Relaxed structures: Pm-3m NbRh3(100) on P4/mbm Hf3Si2(111)

8 cells of NbRh3(100) on 2 of Hf3Si2(111), with [001] along [01-1]; the film is strained by +3.1% and −1.3% in the plane and −0.7% along its normal. The learned potential PET-MAD placed the film on the substrate, for up to three pairs of terminations. DFT then relaxed up to 6 Å on each side of the interface, with the rest of the substrate held and the rest of the film rigid, and the same atoms of each slab alone.

The interface (48 Hf, 24 Nb, 72 Rh and 32 Si atoms), relaxed in r2SCAN+rVV10:
176
Lattice="7.8799 0 0 -3.371 15.395 0 0 0 35.84" pbc="T T F"
Si -0.419 2.091 6.883
Si -2.105 9.789 6.883
Hf 6.304 4.412 7.314
Hf 4.618 12.109 7.314
Si 4.144 6.091 7.416
Si 2.459 13.789 7.416
Hf -1.397 7.473 8.097
Hf -3.082 15.17 8.097
Hf 5.386 1.054 8.229
Hf 3.405 3.594 8.192
Hf 3.701 8.752 8.229
Hf 1.72 11.291 8.192
Hf 1.518 6.068 8.277
Hf -0.168 13.766 8.277
Si 2.675 1.007 8.796
Si 0.99 8.704 8.796
Hf 0.555 2.746 9.28
Hf -1.13 10.444 9.28
Si 5.695 3.321 9.703
Si -0.617 5.259 9.666
Si 4.01 11.018 9.703
Si -2.303 12.957 9.666
Hf 4.58 5.828 10.144
Hf 2.895 13.525 10.144
Si 2.47 7.525 10.397
Si 0.784 15.223 10.397
Hf 3.608 2.446 11.146
Hf 1.702 4.972 11.146
Hf -0.214 7.496 11.13
Hf 1.923 10.143 11.146
Hf 0.017 12.669 11.146
Hf -1.899 15.193 11.13
Hf 6.485 1.121 11.161
Hf 4.799 8.819 11.161
Si 0.93 2.417 11.902
Si -0.756 10.114 11.902
Hf 6.706 4.119 12.171
Hf 5.021 11.816 12.171
Si 4.016 4.711 12.62
Si 5.549 6.615 12.62
Si 2.331 12.408 12.62
Si 3.863 14.313 12.62
Hf 2.888 7.188 13.036
Hf 1.184 14.874 13.051
Si 2.477 1.169 13.269
Si 0.794 8.861 13.338
Hf 3.093 10.177 14.041
Hf -1.705 14.013 14.019
Hf -0.186 1.144 14.112
Hf 4.821 2.478 14.074
Hf 1.951 3.765 14.111
Hf 0.059 6.321 14.108
Hf -1.866 8.883 14.07
Hf 0.198 11.45 14.118
Si -0.712 3.758 14.85
Si -2.479 11.485 14.854
Hf 5.106 5.436 15.132
Hf 3.257 13.138 15.117
Si 3.925 8.016 15.42
Si 5.55 0.244 15.489
Si 2.461 6.033 15.504
Si 0.529 13.677 15.459
Hf 2.835 0.857 15.804
Hf 1.247 8.527 15.978
Si 0.785 2.545 16.338
Si -1.037 10.22 16.461
Hf -1.509 7.618 16.904
Hf 4.152 10.238 17.033
Hf 5.99 2.382 17.075
Hf 3.272 3.778 17.143
Hf 0.497 5.188 17.068
Hf -1.607 12.913 17.134
Hf 1.173 11.471 17.179
Hf 4.431 15.358 17.221
Hf 3.651 6.951 17.794
Si 3.261 12.962 17.764
Hf 1.054 14.741 17.805
Si 5.761 5.113 17.939
Si 1.999 1.522 18.295
Si 2.102 9.176 18.603
Rh -0.167 8.912 18.684
Rh -1.48 11.047 19.004
Rh -1.369 14.827 19.224
Rh 4.085 1.514 19.267
Rh -0.036 1.459 19.441
Rh 1.876 7.034 19.447
Rh 4.37 9.129 19.417
Rh 2.605 11.235 19.415
Rh 0.54 12.876 19.439
Rh 1.977 3.474 19.473
Rh 5.971 7.065 19.507
Rh 2.712 14.894 19.534
Rh 5.965 3.35 19.555
Rh 0.013 5.227 19.628
Rh 3.973 5.171 19.593
Rh 4.598 12.998 19.569
Rh -1.576 9.158 21.238
Rh 2.017 1.413 21.291
Nb 4.089 7.165 21.343
Rh 2.294 9.158 21.263
Nb 0.401 10.993 21.271
Nb 4.427 11.043 21.349
Rh -1.369 12.946 21.309
Nb 0.553 14.905 21.279
Rh 5.915 1.405 21.37
Nb 0.036 3.326 21.384
Nb 3.995 3.287 21.392
Rh 2.047 5.28 21.424
Rh 5.988 5.262 21.443
Nb 0.146 7.212 21.384
Rh 2.482 12.97 21.38
Nb 4.582 14.912 21.364
Rh 0.328 9.141 23.25
Rh 0.034 1.41 23.291
Rh 3.962 1.394 23.272
Rh 2.045 3.325 23.3
Rh 5.987 3.331 23.31
Rh 0.132 5.263 23.297
Rh 4.067 5.264 23.294
Rh 2.19 7.213 23.278
Rh 6.131 7.214 23.278
Rh 4.26 9.117 23.266
Rh -1.551 11.042 23.257
Rh 2.379 11.033 23.25
Rh 0.496 12.948 23.253
Rh 4.424 12.962 23.275
Rh -1.413 14.873 23.252
Rh 2.514 14.882 23.28
Nb 0.098 3.34 25.144
Nb 4.037 3.34 25.144
Nb 0.24 7.189 25.144
Nb 4.18 7.189 25.144
Nb 0.382 11.038 25.144
Nb 4.322 11.038 25.144
Nb 0.524 14.886 25.144
Nb 4.464 14.886 25.144
Rh 2 1.415 25.187
Rh 5.94 1.415 25.187
Rh 2.142 5.264 25.187
Rh 6.082 5.264 25.187
Rh -1.656 9.113 25.187
Rh 2.284 9.113 25.187
Rh -1.513 12.962 25.187
Rh 2.426 12.962 25.187
Rh 0.029 1.413 27.122
Rh 3.969 1.413 27.122
Rh 2.069 3.338 27.123
Rh 6.008 3.338 27.123
Rh 0.172 5.262 27.122
Rh 4.112 5.262 27.122
Rh 2.211 7.187 27.123
Rh 6.151 7.187 27.123
Rh 0.314 9.11 27.122
Rh 4.254 9.11 27.122
Rh -1.587 11.035 27.123
Rh 2.353 11.035 27.123
Rh 0.456 12.959 27.122
Rh 4.396 12.959 27.122
Rh -1.445 14.884 27.123
Rh 2.495 14.884 27.123
Nb 0.1 3.339 28.9
Nb 4.04 3.339 28.9
Nb 0.242 7.188 28.9
Nb 4.182 7.188 28.9
Nb 0.385 11.036 28.9
Nb 4.325 11.036 28.9
Nb 0.527 14.885 28.9
Nb 4.467 14.885 28.9
Rh 2.003 1.413 28.968
Rh 5.943 1.413 28.968
Rh 2.145 5.262 28.968
Rh 6.085 5.262 28.968
Rh -1.653 9.11 28.968
Rh 2.287 9.11 28.968
Rh -1.511 12.959 28.968
Rh 2.429 12.959 28.968

The strained slab of Pm-3m NbRh3(100) alone (24 Nb and 72 Rh atoms), relaxed in r2SCAN+rVV10:
96
Lattice="7.8799 0 0 -3.371 15.395 0 0 0 22.4" pbc="T T F"
Rh -0.011 1.411 6.476
Rh 3.929 1.411 6.476
Rh 2.03 3.336 6.473
Rh 5.97 3.336 6.473
Rh 0.131 5.26 6.476
Rh 4.071 5.26 6.476
Rh 2.172 7.184 6.473
Rh 6.112 7.184 6.473
Rh 0.273 9.109 6.476
Rh 4.213 9.109 6.476
Rh -1.626 11.033 6.473
Rh 2.314 11.033 6.473
Rh 0.415 12.958 6.476
Rh 4.355 12.958 6.476
Rh -1.484 14.882 6.473
Rh 2.456 14.882 6.473
Nb 0.059 3.336 8.198
Nb 3.999 3.336 8.198
Nb 0.201 7.184 8.198
Nb 4.141 7.184 8.198
Nb 0.344 11.033 8.198
Nb 4.284 11.033 8.198
Nb 0.486 14.882 8.198
Nb 4.426 14.882 8.198
Rh 1.959 1.412 8.3
Rh 5.898 1.412 8.3
Rh 2.101 5.261 8.3
Rh 6.041 5.261 8.3
Rh -1.697 9.109 8.3
Rh 2.243 9.109 8.3
Rh -1.555 12.958 8.3
Rh 2.385 12.958 8.3
Rh -0.011 1.412 10.209
Rh 3.929 1.412 10.209
Rh 2.03 3.336 10.211
Rh 5.969 3.336 10.211
Rh 0.131 5.26 10.209
Rh 4.071 5.26 10.209
Rh 2.172 7.185 10.211
Rh 6.112 7.185 10.211
Rh 0.273 9.109 10.209
Rh 4.213 9.109 10.209
Rh -1.626 11.033 10.211
Rh 2.314 11.033 10.211
Rh 0.416 12.958 10.209
Rh 4.356 12.958 10.209
Rh -1.484 14.882 10.211
Rh 2.456 14.882 10.211
Rh 1.96 1.412 12.108
Rh 5.9 1.412 12.108
Nb 0.058 3.336 12.065
Nb 3.998 3.336 12.065
Rh 2.102 5.26 12.108
Rh 6.042 5.26 12.108
Nb 0.2 7.185 12.065
Nb 4.14 7.185 12.065
Rh -1.695 9.109 12.108
Rh 2.245 9.109 12.108
Nb 0.342 11.034 12.065
Nb 4.282 11.034 12.065
Rh -1.553 12.958 12.108
Rh 2.387 12.958 12.108
Nb 0.484 14.882 12.065
Nb 4.424 14.882 12.065
Rh -0.01 1.409 14.043
Rh 3.93 1.409 14.043
Rh 2.029 3.334 14.044
Rh 5.969 3.334 14.044
Rh 0.132 5.258 14.043
Rh 4.072 5.258 14.043
Rh 2.171 7.183 14.044
Rh 6.111 7.183 14.044
Rh 0.274 9.107 14.043
Rh 4.214 9.107 14.043
Rh -1.627 11.032 14.044
Rh 2.313 11.032 14.044
Rh 0.416 12.955 14.043
Rh 4.356 12.955 14.043
Rh -1.484 14.88 14.044
Rh 2.456 14.88 14.044
Nb 0.061 3.335 15.821
Nb 4 3.335 15.821
Nb 0.203 7.184 15.821
Nb 4.143 7.184 15.821
Nb 0.345 11.032 15.821
Nb 4.285 11.032 15.821
Nb 0.487 14.881 15.821
Nb 4.427 14.881 15.821
Rh 1.963 1.409 15.889
Rh 5.903 1.409 15.889
Rh 2.105 5.258 15.889
Rh 6.045 5.258 15.889
Rh -1.693 9.106 15.889
Rh 2.247 9.106 15.889
Rh -1.55 12.955 15.889
Rh 2.389 12.955 15.889

The interface (48 Hf, 24 Nb, 72 Rh and 32 Si atoms), relaxed in r2SCAN+rVV10:
176
Lattice="7.8799 0 0 -3.371 15.395 0 0 0 35.84" pbc="T T F"
Si 7.42 2.057 6.894
Si 0.986 3.857 6.896
Si 5.735 9.755 6.894
Si -0.699 11.555 6.896
Hf 6.297 4.441 7.428
Hf 4.612 12.139 7.428
Si 4.191 6.14 7.563
Si 2.506 13.837 7.563
Hf 3.378 3.604 8.244
Hf -1.389 7.473 8.242
Hf 1.692 11.302 8.244
Hf -3.075 15.17 8.242
Hf 5.4 1.077 8.348
Hf 1.513 6.04 8.347
Hf 3.714 8.775 8.348
Hf -0.172 13.737 8.347
Si 2.688 1.005 8.92
Si 1.003 8.703 8.92
Hf 0.557 2.722 9.434
Hf -1.128 10.42 9.434
Si 5.704 3.322 9.808
Si -0.614 5.262 9.807
Si 4.019 11.02 9.808
Si -2.3 12.959 9.807
Hf 4.576 5.83 10.278
Hf 2.89 13.528 10.278
Si 2.469 7.522 10.509
Si 0.784 15.22 10.509
Hf 6.481 1.124 11.283
Hf 3.604 2.448 11.259
Hf 1.699 4.972 11.281
Hf -0.211 7.5 11.259
Hf 4.795 8.821 11.283
Hf 1.919 10.145 11.259
Hf 0.013 12.67 11.281
Hf -1.896 15.198 11.259
Si 0.929 2.421 12.037
Si -0.756 10.119 12.037
Hf 6.699 4.121 12.293
Hf 5.013 11.819 12.293
Si 5.587 6.596 12.748
Si 2.343 12.392 12.715
Si 3.876 14.312 12.734
Si 4.032 4.682 12.756
Hf 2.904 7.173 13.143
Hf 1.185 14.884 13.169
Si 0.82 8.861 13.429
Si 2.463 1.172 13.538
Hf 3.126 10.161 14.129
Hf 4.798 2.457 14.193
Hf 0.062 6.309 14.181
Hf -1.835 8.853 14.184
Hf 0.243 11.496 14.186
Hf -1.682 14.02 14.16
Hf -0.22 1.129 14.255
Hf 1.943 3.776 14.279
Si -2.437 11.469 14.907
Si -0.738 3.749 14.984
Hf 5.094 5.464 15.243
Hf 3.302 13.14 15.181
Si 3.964 7.983 15.52
Si 2.427 6.046 15.624
Si 0.604 13.733 15.624
Si 5.504 0.223 15.664
Hf 1.235 8.516 16.044
Hf 2.848 0.827 16.332
Si -0.904 10.274 16.352
Si 0.737 2.545 16.51
Hf 1.396 11.402 17.039
Hf 4.383 10.139 17.073
Hf -1.499 12.934 17.099
Hf 5.82 2.451 17.16
Hf 0.378 5.242 17.151
Hf -1.424 7.76 17.19
Hf 4.373 15.312 17.307
Hf 3.162 3.887 17.384
Si 3.665 12.596 17.725
Si 5.456 5.425 18.003
Hf 3.263 7.284 17.959
Hf 1.398 14.351 18.198
Rh -0.379 10.07 18.684
Rh 0.102 2.159 18.76
Rh 3.423 1.867 19.049
Rh 1.075 7.858 19.015
Rh -1.661 15.26 19.061
Rh 5.297 11.54 19.29
Rh 5.868 0.819 19.404
Rh -0.359 12.99 19.445
Rh 5.548 3.657 19.507
Rh 1.579 4.006 19.485
Rh -0.502 5.771 19.513
Rh 5.479 7.72 19.506
Rh 3.481 9.547 19.493
Rh 1.941 11.696 19.489
Rh 3.845 13.794 19.606
Rh 3.59 5.618 19.662
Rh 1.452 1.902 21.216
Rh 1.508 9.619 21.233
Nb 3.332 0.012 21.273
Nb -0.471 3.825 21.336
Rh 1.506 5.875 21.315
Nb -0.386 7.753 21.338
Rh 5.57 9.684 21.274
Rh 1.768 13.643 21.281
Nb 7.336 0.186 21.395
Nb 3.429 3.77 21.383
Rh 5.504 5.779 21.411
Nb 3.474 7.736 21.351
Nb -0.29 11.487 21.403
Nb 3.741 11.625 21.376
Rh -2.101 13.553 21.358
Rh 5.25 1.976 21.542
Rh 1.722 11.589 23.227
Rh 3.777 13.54 23.245
Rh 1.353 0.049 23.273
Rh 5.24 0.024 23.292
Rh 3.325 1.934 23.307
Rh 7.323 1.983 23.298
Rh 1.461 3.884 23.262
Rh 5.421 3.906 23.311
Rh -0.433 5.819 23.269
Rh 3.483 5.8 23.272
Rh 1.582 7.749 23.271
Rh 5.516 7.735 23.252
Rh -0.333 9.65 23.278
Rh 3.61 9.661 23.251
Rh -2.224 11.6 23.283
Rh -0.149 13.51 23.253
Nb 3.275 0.042 25.142
Nb 7.215 0.042 25.142
Nb -0.523 3.891 25.142
Nb 3.417 3.891 25.142
Nb -0.381 7.739 25.142
Nb 3.559 7.739 25.142
Nb -0.238 11.588 25.142
Nb 3.702 11.588 25.142
Rh 1.38 1.966 25.186
Rh 5.319 1.966 25.186
Rh 1.522 5.815 25.186
Rh 5.462 5.815 25.186
Rh 1.664 9.664 25.186
Rh 5.604 9.664 25.186
Rh -2.134 13.512 25.186
Rh 1.806 13.512 25.186
Rh 1.306 0.04 27.121
Rh 5.246 0.04 27.121
Rh 3.349 1.964 27.12
Rh 7.289 1.964 27.12
Rh 1.448 3.888 27.121
Rh 5.388 3.888 27.121
Rh -0.449 5.812 27.12
Rh 3.491 5.812 27.12
Rh 1.591 7.737 27.121
Rh 5.53 7.737 27.121
Rh -0.306 9.661 27.12
Rh 3.634 9.661 27.12
Rh -2.207 11.586 27.121
Rh 1.733 11.586 27.121
Rh -0.164 13.51 27.12
Rh 3.776 13.51 27.12
Nb 3.278 0.041 28.898
Nb 7.218 0.041 28.898
Nb -0.52 3.889 28.898
Nb 3.42 3.889 28.898
Nb -0.378 7.738 28.898
Nb 3.562 7.738 28.898
Nb -0.236 11.587 28.898
Nb 3.704 11.587 28.898
Rh 1.382 1.963 28.966
Rh 5.322 1.963 28.966
Rh 1.525 5.812 28.966
Rh 5.464 5.812 28.966
Rh 1.667 9.661 28.966
Rh 5.607 9.661 28.966
Rh -2.131 13.51 28.966
Rh 1.809 13.51 28.966

The interface (48 Hf, 24 Nb, 72 Rh and 32 Si atoms), relaxed in r2SCAN+rVV10:
176
Lattice="7.8799 0 0 -3.371 15.395 0 0 0 35.84" pbc="T T F"
Hf 0.069 3.117 7.012
Hf -1.617 10.815 7.012
Si 5.822 4.824 7.063
Si 4.136 12.522 7.063
Hf 5.115 2.27 7.832
Hf 0.28 6.061 7.842
Hf 3.43 9.968 7.832
Hf -1.405 13.759 7.842
Hf 3.168 4.687 7.91
Hf 5.385 7.446 7.906
Hf 1.482 12.385 7.91
Hf 3.7 15.143 7.906
Si 2.65 7.378 8.374
Si 0.965 15.075 8.374
Hf 2.213 1.395 8.884
Hf 0.528 9.093 8.884
Si 7.394 1.976 9.351
Si 1.06 3.897 9.353
Si 5.709 9.674 9.351
Si -0.625 11.595 9.353
Hf 6.258 4.475 9.794
Hf 4.572 12.173 9.794
Si 4.145 6.175 10.023
Si 2.46 13.873 10.023
Hf 5.294 1.089 10.772
Hf 3.39 3.612 10.781
Hf 1.479 6.141 10.773
Hf -1.392 7.46 10.779
Hf 3.608 8.787 10.772
Hf 1.704 11.31 10.781
Hf -0.206 13.838 10.773
Hf -3.078 15.157 10.779
Si 2.618 1.064 11.521
Si 0.932 8.761 11.521
Hf 0.513 2.758 11.825
Hf -1.173 10.455 11.825
Si 5.702 3.354 12.257
Si -0.645 5.259 12.257
Si 4.016 11.052 12.257
Si -2.331 12.956 12.257
Hf 4.552 5.848 12.707
Hf 2.867 13.546 12.707
Si 2.464 7.509 12.893
Si 0.779 15.228 12.988
Hf 1.703 4.955 13.645
Hf 6.482 1.129 13.698
Hf 3.605 2.43 13.738
Hf -0.209 7.472 13.726
Hf 4.783 8.813 13.723
Hf 1.901 10.102 13.665
Hf 0.016 12.662 13.704
Hf -1.89 15.214 13.735
Si 0.932 2.47 14.481
Si -0.754 10.095 14.465
Hf 6.675 4.1 14.823
Hf 5.084 11.844 14.781
Si 2.335 12.35 15.083
Si 3.958 4.624 15.164
Si 5.572 6.594 15.177
Si 3.895 14.366 15.157
Hf 2.813 7.124 15.429
Hf 1.208 14.862 15.638
Si 0.764 8.835 15.923
Si 2.438 1.227 15.995
Hf 3.197 10.03 16.349
Hf -0.212 1.295 16.661
Hf -1.858 8.785 16.685
Hf 0.357 11.389 16.716
Hf 1.846 3.935 16.846
Hf -1.671 14.178 16.754
Hf 4.628 2.432 16.916
Hf -0.009 6.363 17.013
Hf 3.378 13.02 17.426
Hf 4.576 5.69 17.547
Si -2.171 11.574 17.474
Si 6.754 3.916 17.566
Si 2.253 7.92 17.964
Si 5.822 0.121 18.082
Si 0.677 13.71 18.073
Rh 1.987 1.865 18.401
Si 4.436 9.818 18.549
Rh 2.238 5.837 18.98
Rh 0.065 0.074 19.144
Rh 6.145 2.171 19.195
Rh 4.066 3.824 19.2
Rh 0.279 7.885 19.226
Rh -1.315 9.932 19.235
Rh 2.29 9.886 19.204
Rh 3.903 0.33 19.275
Rh 0.348 3.967 19.317
Rh 6.336 5.929 19.288
Rh 4.315 7.715 19.297
Rh -1.415 13.623 19.34
Rh 0.557 11.796 19.444
Rh 4.441 11.864 19.543
Rh 2.508 13.685 19.714
Nb 0.193 2.096 21.131
Rh 2.314 7.861 21.143
Rh 1.995 0.268 21.163
Rh 6.045 0.351 21.218
Nb 4.103 2.157 21.249
Rh 6.136 4.009 21.175
Rh 2.249 4.058 21.179
Nb 4.221 5.884 21.181
Nb 0.359 5.957 21.16
Rh -1.579 7.887 21.189
Nb 0.457 9.784 21.313
Nb 4.375 9.784 21.292
Rh -1.396 11.748 21.293
Rh 2.452 11.651 21.319
Nb 0.454 13.704 21.258
Nb 4.605 13.765 21.348
Rh 4.033 0.229 23.134
Rh 2.127 2.141 23.135
Rh 0.228 4.043 23.125
Rh 4.185 4.057 23.147
Rh 2.272 5.958 23.122
Rh 6.222 5.959 23.116
Rh 4.309 7.853 23.116
Rh 2.548 13.682 23.148
Rh 0.083 0.234 23.181
Rh 6.077 2.152 23.156
Rh 0.368 7.869 23.154
Rh -1.528 9.802 23.158
Rh 2.415 9.773 23.167
Rh 0.519 11.74 23.187
Rh 4.456 11.734 23.151
Rh -1.374 13.69 23.197
Nb 0.158 2.123 25.023
Nb 4.098 2.123 25.023
Nb 0.3 5.972 25.023
Nb 4.24 5.972 25.023
Nb 0.443 9.821 25.023
Nb 4.383 9.821 25.023
Nb 0.585 13.669 25.023
Nb 4.525 13.669 25.023
Rh 2.06 0.199 25.067
Rh 6 0.199 25.067
Rh 2.203 4.047 25.067
Rh 6.143 4.047 25.067
Rh -1.595 7.896 25.067
Rh 2.345 7.896 25.067
Rh -1.453 11.745 25.067
Rh 2.487 11.745 25.067
Rh 0.09 0.196 27.001
Rh 4.03 0.196 27.001
Rh 2.129 2.121 27.002
Rh 6.069 2.121 27.002
Rh 0.232 4.045 27.001
Rh 4.172 4.045 27.001
Rh 2.271 5.97 27.002
Rh 6.211 5.97 27.002
Rh 0.375 7.894 27.001
Rh 4.314 7.894 27.001
Rh -1.526 9.819 27.002
Rh 2.414 9.819 27.002
Rh 0.517 11.742 27.001
Rh 4.457 11.742 27.001
Rh -1.384 13.667 27.002
Rh 2.556 13.667 27.002
Rh 2.063 0.196 28.847
Rh 6.003 0.196 28.847
Nb 0.161 2.122 28.779
Nb 4.101 2.122 28.779
Rh 2.205 4.045 28.847
Rh 6.145 4.045 28.847
Nb 0.303 5.971 28.779
Nb 4.243 5.971 28.779
Rh -1.592 7.893 28.847
Rh 2.348 7.893 28.847
Nb 0.445 9.819 28.779
Nb 4.385 9.819 28.779
Rh -1.45 11.742 28.847
Rh 2.49 11.742 28.847
Nb 0.587 13.668 28.779
Nb 4.527 13.668 28.779
